Relaxed structures from a DFT study of an O vacancy near the interface of amorphous Hf0.5Zr0.5O2 on amorphous SiO2

They can include metastable forms and reference structures, such as a clean host or a free molecule. Learned potentials proposed many of the starting structures, and made any amorphous part.

A periodic cell (Hf20O149Si35Zr20, charge +2), relaxed in HSE06:
224
Lattice="11 0 0 0 11 0 0 0 24.4819" pbc="T T T"
O 7.04 3.692 0.111
Hf 8.02 7.365 0.105
Si 7.996 2.373 0.2
Zr 3.257 10.759 0.262
O 0.74 8.677 0.434
O 1.184 3.287 0.58
Hf 4.322 7.609 0.924
O 7.038 1.254 0.961
O 9.317 2.811 1.077
Zr 10.62 4.693 1.14
O 6.244 8.007 1.249
Hf 10.784 10.274 1.224
O 1.557 0.26 1.327
O 8.717 5.822 1.405
O 9.032 8.731 1.4
Zr 7.292 10.1 1.496
O 3.96 0.868 1.899
O 9.115 0.175 2.004
O 3.354 9.239 1.955
Zr 2.233 2.137 2.09
O 0.632 5.949 2.339
O 4.221 3.346 2.487
O 3.442 6.698 2.508
Hf 5.692 1.941 2.674
O 0.25 9.114 2.939
O 5.849 10.819 2.931
O 7.41 2.999 2.97
O 0.282 1.696 3.051
Hf 9.314 1.939 3.095
Hf 7.877 4.972 3.082
O 9.823 4.188 3.226
Hf 1.717 7.685 3.28
O 7.613 9.237 3.35
Zr 9.392 8.33 3.437
O 1.775 3.648 3.468
Zr 3.702 10.482 3.547
Zr 3.918 5 3.644
O 5.936 5.497 3.559
O 2.603 1.085 3.99
O 8.322 6.685 4.173
O 8.277 0.662 4.407
Zr 0.397 5.077 4.355
O 10.977 7.186 4.515
O 2.743 8.81 4.587
O 5.442 1.714 4.65
O 2.231 6.043 4.668
Zr 6.707 10.23 4.86
Hf 1.172 2.096 5.021
O 10.041 2.427 5.23
O 4.705 10.229 5.241
O 3.929 3.963 5.409
O 7.6 4.474 5.362
O 9.362 9.097 5.379
Zr 6.582 6.349 5.47
O 6.201 8.295 5.457
O 0.357 0.264 5.695
O 4.561 6.367 5.696
O 1.285 3.97 5.908
O 10.175 5.37 6.032
Zr 9.29 0.451 6.129
Hf 4.186 8.427 6.214
Hf 4.517 2.237 6.324
Zr 9.903 7.382 6.326
Zr 9.004 3.734 6.502
O 2.502 1.72 6.666
Hf 2.781 5.237 6.656
O 7.395 10.716 6.73
O 8.027 6.761 7.06
O 8.462 1.915 7.242
Zr 0.973 10.118 7.172
O 2.917 9.818 7.326
O 0.474 8.1 7.376
O 4.972 0.626 7.55
O 3.107 7.102 7.52
O 5.985 2.92 7.622
O 9.957 10.406 7.825
O 3.461 3.786 8.036
O 5.138 8.739 7.994
Zr 6.861 1.006 8.244
O 0.088 2.993 8.248
O 1.235 5.564 8.224
O 8.916 4.408 8.411
O 5.675 5.782 8.447
Zr 1.917 2.281 8.56
O 1.118 0.361 8.751
Hf 7.7 6.015 8.944
Hf 4.067 10.452 8.967
Hf 1.806 7.387 9.071
Hf 5.191 3.916 9.267
Zr 10.82 4.624 9.343
Hf 4.911 7.455 9.486
O 3.453 1.399 9.593
O 9.602 6.515 9.642
O 6.138 10.477 9.589
O 8.481 1.063 9.75
O 3.233 8.708 9.726
Zr 10.242 10.822 9.792
O 0.48 8.872 9.936
O 6.987 7.595 9.951
O 3.411 6.18 10.102
O 6.021 2.179 10.152
O 7.01 4.523 10.212
O 1.412 3.64 10.465
Hf 7.998 2.803 10.741
O 0.942 6.35 10.829
O 9.107 9.319 10.797
O 9.809 3.717 11.011
O 4.073 3.8 11.033
Zr 10.353 7.687 10.988
Zr 7.082 9.467 10.989
O 10.946 1.012 11.129
O 5.205 8.418 11.401
O 4.023 10.71 11.361
Hf 4.221 1.786 11.505
Hf 2.584 5.123 11.596
Hf 0.292 2.705 12.01
Si 4.219 9.391 12.257
O 7.225 10.868 12.326
O 2.412 2.021 12.447
O 7.887 2.371 12.608
O 2.876 8.737 12.881
O 5.422 1.653 13.042
O 9.877 7.203 13.037
Si 6.952 1.188 13.221
O 1.01 4.404 13.175
O 3.495 5.917 13.169
O 7.379 8.213 13.242
O 5.131 9.718 13.588
Si 1.88 1.484 13.921
O 0.343 1.913 13.855
Si 8.455 7.261 13.976
O 2.051 10.906 13.973
Si 2.218 9.359 14.235
O 7.828 5.848 14.337
O 0.741 8.705 14.325
Si 6.128 8.684 14.299
O 9.68 4.108 14.444
Si 4.339 6.017 14.531
Si 10.766 7.494 14.533
Si 0.264 4.526 14.643
O 5.384 7.29 14.558
O 7.361 0.909 14.748
O 5.095 4.593 14.735
O 2.79 2.197 15.014
O 0.43 6.136 14.951
O 9.339 7.862 15.217
Si 8.428 4.671 15.327
O 6.997 9.403 15.453
O 3.055 9.13 15.578
O 7.21 3.75 15.861
O 3.482 6.238 15.898
Si 7.655 10.855 15.912
O 0.745 3.853 16.014
Si 5.59 3.845 16.094
O 9.227 10.925 16.314
O 4.943 2.38 16.373
Si 3.39 1.935 16.491
O 9.151 5.331 16.594
O 3.046 0.417 16.882
O 0.31 1.405 16.987
Si 3.316 9.846 17.019
O 6.927 0.253 17.281
Si 0.919 2.892 17.307
O 5.044 4.731 17.352
Si 4.165 6.104 17.37
O 2.522 2.818 17.535
O 4.836 9.794 17.464
Si 9.985 0.657 17.561
O 5.25 7.258 17.668
Si 8.939 5.693 18.149
O 2.444 9.02 18.082
O 9.143 1.829 18.324
O 7.599 6.508 18.304
Si 6.107 10.299 18.272
O 3.023 6.384 18.482
O 10.187 6.581 18.622
O 0.186 3.412 18.658
O 6.917 8.97 18.703
O 10.307 10.556 18.7
Si 6.416 7.44 18.768
O 8.754 4.341 18.988
Si 9.694 3.067 19.224
Si 2.611 7.818 19.165
O 5.825 0.152 19.601
O 1.204 7.636 19.861
Si 10.667 7.248 20.005
Si 9.825 10.201 20.209
O 5.944 7.027 20.261
O 3.692 8.297 20.285
O 9.848 8.598 20.362
O 8.327 10.726 20.502
Si 6.905 0.444 20.764
O 9.615 2.764 20.821
O 7.119 2.027 20.9
O 10.46 6.168 21.199
Si 4.735 7.49 21.234
O 10.849 10.923 21.243
Si 8.275 2.776 21.741
O 3.921 6.237 21.841
O 7.753 4.254 22.114
O 6.249 10.916 22.132
O 5.375 8.44 22.402
O 1.053 7.509 22.645
Si 0.411 0.341 22.687
O 0.991 1.871 22.703
Si 10.677 6.598 22.746
O 5.176 4.194 22.849
O 2.58 4.107 22.928
Si 3.863 5.126 23.027
O 1.709 10.285 23.017
Si 6.079 9.701 23.142
O 8.47 2.001 23.17
Si 6.675 4.6 23.276
O 9.438 7.458 23.262
Si 1.94 2.804 23.644
Si 1.593 8.677 23.577
O 6.786 6.14 23.658
O 10.827 5.375 23.807
O 10.419 0.035 23.893
O 7.469 9.34 23.905
O 3.16 8.629 23.992
O 3.046 1.797 24.282
O 3.923 5.934 24.422
O 5.214 10.229 24.429

A periodic cell (Hf20O149Si35Zr20, charge +2), relaxed in HSE06:
224
Lattice="11 0 0 0 11 0 0 0 24.4819" pbc="T T T"
O 7.035 3.67 0.111
Hf 8.015 7.358 0.116
Si 8.005 2.359 0.195
Zr 3.246 10.73 0.28
O 0.741 8.633 0.451
O 1.168 3.29 0.591
Hf 4.314 7.587 0.948
O 7.053 1.231 0.953
O 9.32 2.808 1.078
Zr 10.608 4.705 1.155
Hf 10.776 10.219 1.24
O 6.235 8.003 1.27
O 1.536 0.228 1.363
O 8.707 5.783 1.371
O 9.03 8.703 1.441
Zr 7.319 10.089 1.52
O 3.957 0.837 1.904
O 9.137 0.175 2.018
O 3.367 9.227 1.971
Zr 2.232 2.122 2.081
O 4.21 3.303 2.433
O 0.598 5.965 2.392
O 3.407 6.68 2.52
Hf 5.696 1.919 2.66
O 5.865 10.818 2.938
O 7.412 2.965 2.959
Hf 7.83 4.948 3.04
O 0.245 9.081 2.984
O 0.304 1.754 3.071
Hf 9.329 1.947 3.101
O 9.801 4.198 3.235
Hf 1.71 7.663 3.337
O 7.645 9.258 3.391
O 1.837 3.692 3.456
O 5.876 5.461 3.526
Zr 9.397 8.301 3.526
Zr 3.834 4.925 3.59
Zr 3.705 10.481 3.559
O 2.612 1.093 3.991
O 8.264 6.66 4.096
O 8.311 0.66 4.422
Zr 0.359 5.083 4.4
O 5.458 1.734 4.65
O 10.957 7.16 4.615
O 2.767 8.808 4.62
O 2.224 6.051 4.7
Zr 6.723 10.257 4.879
Hf 1.194 2.12 5.029
O 10.047 2.466 5.243
O 7.555 4.466 5.319
O 4.721 10.264 5.251
O 3.96 3.995 5.402
Zr 6.551 6.359 5.407
O 6.185 8.32 5.444
O 9.343 9.015 5.482
O 0.385 0.285 5.676
O 4.564 6.408 5.805
O 1.307 3.989 5.9
Zr 9.327 0.452 6.142
O 10.131 5.351 6.101
Hf 4.215 8.478 6.237
Hf 4.562 2.281 6.337
Zr 8.926 3.733 6.493
Zr 9.909 7.347 6.511
O 2.546 1.758 6.666
Hf 2.814 5.278 6.665
O 7.422 10.719 6.748
O 7.899 6.721 7.04
O 8.491 1.905 7.237
Zr 1.056 10.158 7.151
O 0.605 8.153 7.32
O 3.005 9.888 7.288
O 5.013 0.678 7.583
O 6.048 2.969 7.634
O 3.195 7.115 7.692
O 10.024 10.43 7.816
O 3.523 3.827 8.035
O 1.28 5.565 8.141
O 5.175 8.785 8.057
O 0.12 2.988 8.22
Zr 6.913 1.011 8.268
O 8.855 4.363 8.453
Zr 1.953 2.312 8.569
O 1.209 0.374 8.742
O 5.687 5.873 8.656
O 9.834 6.655 8.928
Hf 7.759 6.024 8.957
Hf 4.107 10.489 8.983
Hf 1.598 7.399 9.106
Hf 5.237 3.908 9.304
Zr 10.834 4.651 9.255
Hf 4.58 7.43 9.366
O 3.505 1.455 9.602
O 6.251 10.477 9.596
O 8.538 1.149 9.735
O 3.044 8.806 9.68
Zr 10.301 10.878 9.783
O 0.296 8.87 9.89
O 6.044 2.198 10.185
O 7.029 4.548 10.24
O 3.155 6.267 10.194
O 1.414 3.662 10.442
O 7.854 7.469 10.382
Hf 8.033 2.848 10.739
O 0.643 6.301 10.724
Zr 9.965 7.673 10.725
O 9.159 9.572 10.914
O 9.818 3.8 10.983
O 4.067 3.851 11.041
Zr 7.153 9.48 11.047
O 0.056 1.081 11.071
O 5.215 8.361 11.182
O 4.096 10.705 11.289
Hf 4.235 1.816 11.518
Hf 2.505 5.101 11.637
Hf 0.27 2.751 11.991
Si 4.247 9.331 12.117
O 7.247 10.894 12.336
O 2.427 2.072 12.431
O 7.936 2.39 12.61
O 2.908 8.712 12.774
O 9.839 7.183 12.882
O 5.452 1.676 13.042
Si 6.987 1.222 13.223
O 1.009 4.409 13.17
O 3.457 5.912 13.186
O 7.344 8.192 13.181
O 5.17 9.641 13.436
O 0.336 1.9 13.813
Si 1.875 1.477 13.875
Si 8.45 7.23 13.856
O 2.089 10.901 13.854
Si 2.237 9.35 14.122
O 0.758 8.703 14.184
O 7.82 5.829 14.266
Si 6.124 8.654 14.261
O 9.678 4.104 14.438
Si 10.757 7.509 14.358
Si 4.319 6.005 14.536
Si 0.251 4.551 14.636
O 5.374 7.274 14.557
O 7.384 0.927 14.749
O 5.071 4.578 14.726
O 0.403 6.167 14.869
O 2.765 2.168 14.997
O 9.34 7.877 15.065
Si 8.411 4.681 15.294
O 6.974 9.412 15.399
O 3.056 9.133 15.486
O 7.199 3.751 15.833
O 3.474 6.226 15.909
Si 7.654 10.844 15.893
O 0.748 3.888 16.005
Si 5.578 3.824 16.077
O 4.927 2.358 16.347
O 9.223 10.889 16.312
Si 3.373 1.905 16.468
O 9.113 5.376 16.555
O 3.026 0.384 16.852
O 0.288 1.415 16.941
Si 3.312 9.81 16.954
O 6.919 0.231 17.261
Si 0.909 2.892 17.28
O 5.042 4.703 17.344
Si 4.161 6.074 17.377
O 4.831 9.777 17.413
Si 9.986 0.645 17.543
O 2.51 2.795 17.511
O 5.241 7.231 17.678
O 2.459 8.955 18.013
Si 8.93 5.693 18.125
Si 6.086 10.286 18.25
O 9.134 1.81 18.307
O 7.601 6.513 18.328
O 3.022 6.34 18.494
O 0.177 3.399 18.636
O 10.19 6.555 18.612
O 6.886 8.96 18.706
O 10.343 10.566 18.695
Si 6.402 7.426 18.781
O 8.741 4.322 18.933
Si 2.61 7.791 19.142
Si 9.682 3.056 19.198
O 5.815 0.15 19.577
O 1.198 7.635 19.837
Si 10.664 7.239 19.991
Si 9.833 10.197 20.194
O 5.93 7.008 20.272
O 3.683 8.279 20.268
O 9.843 8.592 20.334
O 8.332 10.728 20.458
Si 6.905 0.431 20.738
O 9.6 2.77 20.798
O 7.112 2.015 20.896
O 10.454 6.169 21.196
Si 4.718 7.48 21.238
O 10.84 10.902 21.259
Si 8.269 2.769 21.732
O 3.901 6.234 21.858
O 7.742 4.245 22.113
O 6.273 10.886 22.109
O 5.364 8.432 22.401
O 1.043 7.507 22.638
Si 0.399 0.316 22.705
O 0.972 1.85 22.723
Si 10.667 6.596 22.746
O 2.574 4.086 22.938
O 5.17 4.188 22.852
Si 3.853 5.114 23.038
O 1.702 10.265 23.039
Si 6.074 9.693 23.139
O 8.482 1.998 23.162
Si 6.669 4.59 23.281
O 9.427 7.454 23.265
Si 1.591 8.653 23.59
Si 1.919 2.793 23.659
O 6.779 6.128 23.674
O 10.83 5.383 23.817
O 7.455 9.331 23.925
O 10.41 10.995 23.911
O 3.155 8.6 24.011
O 3.013 1.783 24.318
O 3.916 5.91 24.441
O 5.19 10.241 24.401

A periodic cell (Hf20O149Si35Zr20, charge +1, net moment 1 μB), relaxed in HSE06:
224
Lattice="11 0 0 0 11 0 0 0 24.4819" pbc="T T T"
O 7.036 3.725 0.076
Hf 8.017 7.381 0.119
Si 7.987 2.409 0.198
Zr 3.28 10.776 0.262
O 0.751 8.712 0.457
O 1.185 3.296 0.56
Hf 4.315 7.607 0.925
O 7.028 1.295 0.956
O 9.297 2.838 1.092
Zr 10.615 4.681 1.148
O 6.229 8.015 1.22
Hf 10.784 10.321 1.247
O 1.574 0.277 1.304
O 9.033 8.768 1.369
O 8.7 5.897 1.499
Zr 7.27 10.126 1.479
O 3.965 0.899 1.906
O 3.388 9.273 1.932
O 9.073 0.182 1.982
Zr 2.219 2.138 2.087
O 0.649 5.924 2.306
O 4.215 3.385 2.534
O 3.436 6.713 2.509
Hf 5.671 1.969 2.728
O 0.222 9.128 2.935
O 5.842 10.826 2.944
O 0.224 1.616 3.009
O 7.387 3.038 2.999
Hf 9.27 1.935 3.098
O 9.818 4.178 3.229
Hf 7.892 5.006 3.188
Hf 1.676 7.678 3.27
O 7.552 9.169 3.292
O 1.667 3.585 3.445
Zr 9.354 8.31 3.386
Zr 3.71 10.488 3.542
O 5.965 5.517 3.642
Zr 3.97 5.06 3.693
O 2.557 1.053 3.967
Zr 0.389 5.049 4.342
O 8.345 6.692 4.321
O 8.21 0.636 4.372
O 10.949 7.169 4.437
O 2.729 8.798 4.557
O 5.359 1.711 4.672
O 2.204 6.027 4.657
Zr 6.7 10.142 4.856
Hf 1.123 2.047 4.999
O 9.994 2.386 5.211
O 4.701 10.18 5.24
O 9.278 9.119 5.299
O 3.875 3.916 5.393
O 7.631 4.457 5.437
O 6.18 8.214 5.492
O 4.507 6.323 5.631
O 0.284 0.228 5.66
Zr 6.552 6.269 5.657
O 1.245 3.919 5.871
O 10.172 5.359 6.017
Zr 9.208 0.431 6.106
Zr 9.826 7.365 6.225
Hf 4.151 8.387 6.189
Hf 4.449 2.214 6.377
Zr 9.061 3.696 6.569
Hf 2.736 5.175 6.635
O 2.426 1.656 6.659
O 7.318 10.712 6.713
O 8.079 6.787 7.117
O 8.391 1.899 7.223
O 0.426 8.09 7.24
Zr 0.879 10.139 7.174
O 2.804 9.697 7.396
O 3.146 7.024 7.493
O 4.887 0.573 7.579
O 5.898 2.903 7.653
O 9.863 10.363 7.778
O 3.411 3.719 8.011
O 5.096 8.73 7.961
O 1.196 5.56 8.095
O 0.056 3.039 8.175
O 5.795 5.769 8.223
Zr 6.769 1.011 8.265
O 8.886 4.351 8.473
Zr 1.855 2.246 8.566
O 0.961 0.409 8.717
Hf 1.701 7.439 8.841
Hf 7.75 6.008 8.988
Hf 4.031 10.346 9
Hf 5.103 4.008 9.32
Zr 10.838 4.642 9.364
Hf 4.921 7.374 9.426
O 3.354 1.276 9.589
O 6.086 10.45 9.63
O 8.425 1.105 9.717
O 3.206 8.505 9.727
O 9.629 6.416 9.762
O 0.447 8.919 9.752
Zr 10.125 10.827 9.762
O 6.957 7.584 9.916
O 3.808 5.795 10.022
O 5.962 2.2 10.131
O 6.921 4.58 10.247
O 1.397 3.587 10.424
O 1.12 6.325 10.564
Hf 7.952 2.853 10.709
O 9.081 9.281 10.76
O 9.812 3.666 10.999
Zr 10.474 7.751 11.003
Zr 7.051 9.401 11.036
O 10.884 0.945 11.132
O 3.997 3.642 11.098
O 3.916 10.576 11.337
O 5.139 8.324 11.373
Hf 4.184 1.665 11.482
Hf 2.612 5.088 11.528
Hf 0.286 2.635 11.998
Si 4.185 9.294 12.274
O 7.316 10.892 12.255
O 2.369 1.868 12.442
O 7.82 2.42 12.573
O 0.23 7.675 12.783
O 5.404 1.544 13.009
O 1.008 4.351 13.116
O 3.485 5.907 13.104
O 7.325 8.211 13.088
O 2.916 8.693 13.076
Si 6.962 1.173 13.171
O 5.215 9.712 13.489
Si 8.466 7.137 13.559
Si 1.838 1.399 13.937
O 0.313 1.88 13.854
O 1.945 10.825 14.088
O 7.782 5.836 14.2
Si 6.168 8.656 14.236
O 9.658 4.116 14.413
Si 0.069 7.54 14.375
Si 4.336 6.028 14.461
O 5.401 7.276 14.475
Si 2.338 9.336 14.465
Si 0.252 4.513 14.585
O 9.476 7.832 14.613
O 7.408 0.883 14.69
O 5.07 4.596 14.681
O 0.414 6.085 14.914
O 2.781 2.121 15.004
O 1.032 8.611 15.056
Si 8.407 4.734 15.249
O 7.043 9.358 15.394
O 3.439 9.305 15.641
O 7.212 3.791 15.809
O 3.509 6.299 15.842
Si 7.652 10.826 15.862
O 0.706 3.804 15.954
Si 5.597 3.885 16.044
O 4.95 2.428 16.34
O 9.201 10.891 16.349
Si 3.408 1.967 16.482
O 9.056 5.485 16.513
O 3.138 0.482 17.014
O 0.324 1.376 16.979
Si 3.385 9.911 17.141
O 6.821 0.241 17.17
Si 0.916 2.882 17.257
O 5.07 4.787 17.296
Si 4.235 6.187 17.297
O 2.52 2.877 17.486
O 5.378 7.302 17.544
Si 10.009 0.617 17.564
O 4.779 9.775 17.863
O 2.367 9.052 18.047
Si 8.932 5.695 18.103
Si 6.178 10.338 18.322
O 9.168 1.767 18.361
O 3.133 6.481 18.441
O 7.631 6.506 18.453
O 0.195 3.402 18.614
O 10.205 6.525 18.613
Si 6.454 7.506 18.734
O 7.042 9.013 18.666
O 10.354 10.519 18.7
O 8.749 4.286 18.847
Si 2.6 7.864 19.135
Si 9.712 3.057 19.188
O 5.987 0.238 19.623
O 1.216 7.561 19.831
Si 10.676 7.207 19.99
O 5.871 7.144 20.199
Si 9.894 10.179 20.218
O 3.611 8.378 20.306
O 9.888 8.575 20.357
O 8.424 10.74 20.573
Si 7.022 0.494 20.814
O 9.671 2.85 20.805
O 7.209 2.079 20.922
O 10.465 6.156 21.21
Si 4.688 7.571 21.209
O 10.935 10.902 21.236
Si 8.352 2.85 21.752
O 3.917 6.294 21.83
O 7.8 4.321 22.107
O 6.317 10.975 22.159
O 5.36 8.516 22.364
Si 0.45 0.348 22.69
O 1.021 1.881 22.69
O 1.039 7.526 22.666
O 5.197 4.24 22.782
Si 10.662 6.611 22.753
O 2.599 4.125 22.91
Si 3.876 5.158 22.996
O 1.742 10.296 23.033
Si 6.094 9.738 23.132
O 8.531 2.068 23.179
Si 6.687 4.641 23.247
O 9.422 7.473 23.256
Si 1.963 2.822 23.634
O 6.784 6.176 23.643
Si 1.598 8.691 23.596
O 10.791 5.389 23.82
O 10.444 0.049 23.887
O 7.47 9.348 23.899
O 3.169 8.626 23.993
O 3.07 1.82 24.275
O 3.937 5.934 24.407
O 5.237 10.274 24.42

A periodic cell (Hf20O149Si35Zr20, charge +1, net moment 1 μB), relaxed in HSE06:
224
Lattice="11 0 0 0 11 0 0 0 24.4819" pbc="T T T"
O 7.043 3.661 0.088
Hf 8.021 7.35 0.122
Si 8.01 2.348 0.181
Zr 3.253 10.721 0.276
O 0.743 8.629 0.441
O 1.173 3.279 0.577
O 7.055 1.219 0.925
Hf 4.313 7.578 0.948
O 9.327 2.793 1.058
Zr 10.607 4.694 1.147
Hf 10.777 10.213 1.237
O 1.537 0.224 1.339
O 8.71 5.765 1.346
O 6.236 7.992 1.256
O 9.035 8.698 1.437
Zr 7.33 10.091 1.517
O 3.962 0.834 1.891
O 3.396 9.239 1.946
O 9.137 0.173 2.006
Zr 2.236 2.116 2.076
O 4.198 3.297 2.42
O 0.605 5.948 2.366
O 3.4 6.684 2.514
Hf 5.691 1.92 2.657
O 7.415 2.949 2.928
O 5.876 10.824 2.931
Hf 7.823 4.937 3.029
O 0.25 9.09 2.976
O 0.305 1.742 3.051
Hf 9.335 1.945 3.099
O 9.804 4.187 3.21
Hf 1.698 7.657 3.345
O 1.832 3.68 3.449
O 7.647 9.26 3.379
O 5.867 5.442 3.488
Zr 9.405 8.306 3.548
Zr 3.836 4.925 3.589
Zr 3.717 10.478 3.554
O 2.61 1.083 3.974
O 8.254 6.663 4.049
O 8.322 0.66 4.417
Zr 0.356 5.082 4.388
O 5.445 1.75 4.639
O 10.973 7.16 4.584
O 2.782 8.81 4.594
O 2.226 6.045 4.691
Zr 6.737 10.251 4.878
Hf 1.198 2.124 5.019
O 10.052 2.475 5.229
O 4.737 10.262 5.239
O 7.564 4.452 5.256
O 3.948 3.995 5.389
Zr 6.565 6.356 5.396
O 6.193 8.318 5.426
O 9.326 9.009 5.488
O 0.381 0.291 5.645
O 4.574 6.4 5.787
O 1.297 3.988 5.893
Zr 9.334 0.461 6.149
O 10.12 5.36 6.054
Hf 4.23 8.469 6.234
Hf 4.556 2.292 6.34
Zr 8.924 3.748 6.475
O 2.542 1.759 6.647
Zr 9.908 7.337 6.56
Hf 2.805 5.279 6.67
O 7.428 10.725 6.747
O 7.861 6.666 6.998
Zr 1.08 10.172 7.12
O 8.496 1.918 7.235
O 0.679 8.179 7.243
O 3.03 9.895 7.253
O 5.013 0.689 7.566
O 6.059 2.976 7.625
O 3.213 7.106 7.685
O 10.05 10.438 7.798
O 3.534 3.824 8.018
O 5.182 8.78 8.041
O 1.267 5.566 8.122
Zr 6.912 1.018 8.264
O 0.12 2.981 8.262
O 8.91 4.396 8.405
Zr 1.936 2.327 8.562
O 1.25 0.363 8.728
O 5.694 5.866 8.707
O 9.844 6.86 8.673
Hf 7.806 6.027 8.975
Hf 4.085 10.502 8.966
Hf 1.583 7.415 9.071
Hf 5.26 3.909 9.302
Zr 10.796 4.697 9.298
Hf 4.594 7.437 9.369
O 3.507 1.46 9.599
O 6.213 10.495 9.577
O 8.525 1.104 9.742
O 3.048 8.818 9.655
Zr 10.338 10.819 9.783
O 0.3 8.861 9.864
O 6.038 2.179 10.188
O 7.067 4.494 10.214
O 3.143 6.293 10.2
O 7.76 7.557 10.286
O 1.442 3.654 10.445
Zr 9.899 7.61 10.649
O 0.611 6.278 10.652
Hf 8.037 2.799 10.764
O 9.155 9.558 10.903
O 9.843 3.665 10.98
O 4.083 3.859 11.04
Zr 7.155 9.503 11.001
O 0.107 0.996 11.091
O 5.211 8.373 11.191
O 4.089 10.709 11.302
Hf 4.251 1.81 11.502
Hf 2.514 5.091 11.612
Hf 0.317 2.693 11.961
Si 4.249 9.336 12.124
O 2.453 2.05 12.439
O 7.227 10.882 12.35
O 7.903 2.382 12.644
O 2.908 8.707 12.773
O 9.832 7.16 12.856
O 5.427 1.659 13.064
O 1.007 4.389 13.145
Si 6.961 1.203 13.239
O 3.455 5.895 13.186
O 7.336 8.17 13.167
O 5.155 9.63 13.462
O 0.358 1.897 13.82
Si 8.449 7.209 13.828
Si 1.893 1.465 13.88
O 2.089 10.888 13.881
Si 2.232 9.332 14.119
Si 6.128 8.633 14.25
O 0.756 8.682 14.177
O 7.818 5.809 14.251
Si 10.75 7.485 14.319
O 9.676 4.079 14.441
Si 4.317 5.989 14.53
Si 0.252 4.528 14.606
O 5.376 7.254 14.56
O 5.069 4.561 14.731
O 7.362 0.909 14.767
O 0.396 6.146 14.841
O 2.784 2.157 15.002
O 9.338 7.856 15.04
Si 8.412 4.67 15.283
O 6.982 9.383 15.397
O 3.045 9.111 15.491
O 7.202 3.744 15.839
O 3.474 6.21 15.908
Si 7.657 10.814 15.889
O 0.758 3.88 15.986
Si 5.582 3.812 16.079
O 9.231 10.873 16.298
O 4.937 2.344 16.365
Si 3.382 1.892 16.473
O 9.109 5.375 16.544
O 3.033 0.372 16.861
O 0.293 1.407 16.925
Si 3.314 9.795 16.948
O 6.941 0.194 17.27
Si 0.912 2.886 17.259
O 5.044 4.691 17.348
Si 4.16 6.06 17.372
O 4.836 9.761 17.402
Si 9.991 0.636 17.524
O 2.511 2.784 17.51
O 5.24 7.216 17.678
O 2.465 8.947 18.016
Si 8.932 5.686 18.112
O 9.137 1.801 18.286
O 7.603 6.504 18.329
Si 6.085 10.265 18.251
O 3.021 6.327 18.492
O 0.177 3.393 18.615
O 10.191 6.547 18.605
O 6.871 8.941 18.731
O 10.353 10.563 18.681
Si 6.396 7.404 18.786
O 8.742 4.313 18.917
Si 2.613 7.779 19.139
Si 9.684 3.046 19.178
O 5.812 0.145 19.568
O 1.2 7.624 19.832
Si 10.664 7.231 19.983
Si 9.839 10.194 20.179
O 5.923 6.971 20.271
O 3.688 8.266 20.262
O 9.846 8.589 20.317
O 8.337 10.726 20.433
Si 6.91 0.424 20.723
O 9.603 2.76 20.779
O 7.116 2.008 20.879
O 10.449 6.166 21.188
Si 4.719 7.466 21.238
O 10.843 10.898 21.246
Si 8.273 2.762 21.717
O 3.893 6.228 21.859
O 7.746 4.239 22.091
O 6.287 10.873 22.093
O 5.374 8.426 22.384
O 1.04 7.501 22.627
Si 0.403 0.304 22.698
O 0.977 1.839 22.711
Si 10.665 6.588 22.742
O 5.177 4.186 22.834
O 2.581 4.074 22.925
Si 3.856 5.103 23.036
O 1.705 10.252 23.022
O 8.487 1.992 23.143
Si 6.084 9.685 23.13
Si 6.677 4.587 23.265
O 9.427 7.449 23.258
Si 1.593 8.644 23.582
Si 1.925 2.78 23.651
O 6.789 6.124 23.654
O 10.833 5.37 23.799
O 7.462 9.324 23.916
O 10.411 10.981 23.898
O 3.158 8.584 23.998
O 3.024 1.772 24.297
O 3.922 5.894 24.438
O 5.192 10.24 24.376
